Relaxed surfaces of SnSbO4 (Cmmm)

Miller indices refer to the conventional cell with roughly a = 6.7 Å, b = 6.7 Å, c = 3.2 Å. A slab's termination, or an adsorbate's site, needn't be the most stable one. Unless it was free, the lattice is the bulk crystal's, which may come from another functional.

A (110) slab (24 O, 6 Sb and 6 Sn atoms), relaxed in r2SCAN+rVV10 with the first 14 atoms held:
36
Lattice="4.809 0 0 0 6.6023 0 0 0 28.7067" pbc="T T F"
Sb 2.419 1.651 11.949
Sb 2.419 4.952 11.949
O 1.496 0 12.878
O 1.496 3.301 12.878
O 3.916 1.651 13.437
O 3.916 4.952 13.437
Sn 0.03 0 14.353
Sn 0.03 3.301 14.353
O 0.952 1.651 15.27
O 0.952 4.952 15.27
O 3.372 0 15.829
O 3.372 3.301 15.829
Sb 2.449 1.651 16.758
Sb 2.449 4.952 16.758
Sb 2.338 1.651 7.412
O 1.359 0.164 8.121
O 1.359 3.137 8.121
O 3.727 1.651 8.913
O 3.863 4.952 8.905
Sn 0.011 3.339 9.547
Sn 0.011 6.564 9.547
O 0.911 1.651 10.623
O 0.992 4.952 10.624
O 3.371 0.002 11.173
O 3.371 3.299 11.173
O 1.497 3.303 17.534
O 1.497 6.6 17.534
O 3.877 1.651 18.083
O 3.957 4.952 18.084
Sn 0.049 0.038 19.16
Sn 0.049 3.263 19.16
O 1.005 1.651 19.802
O 1.141 4.952 19.794
O 3.51 3.465 20.586
O 3.51 6.438 20.586
Sb 2.53 4.952 21.294

A (110) slab (12 O, 3 Sb and 3 Sn atoms), relaxed in r2SCAN+rVV10 with the first 8 atoms held:
18
Lattice="3.3012 0 0 0 4.809 0 0 0 28.148" pbc="T T F"
O 0 1.496 11.39
O 1.651 3.916 11.949
Sn 0 0.03 12.865
O 1.651 0.952 13.782
O 0 3.372 14.341
Sb 1.651 2.449 15.27
O 0 1.525 16.199
O 1.651 3.946 16.758
O 1.651 4.079 7.121
Sn 0 4.751 8.049
O 1.651 1.084 8.955
O 0 3.403 9.633
Sb 1.651 2.428 10.475
Sn 0 0.039 17.717
O 1.651 1.039 18.519
O 0 3.383 19.103
Sb 1.651 2.326 20.086
O 0 1.421 20.803
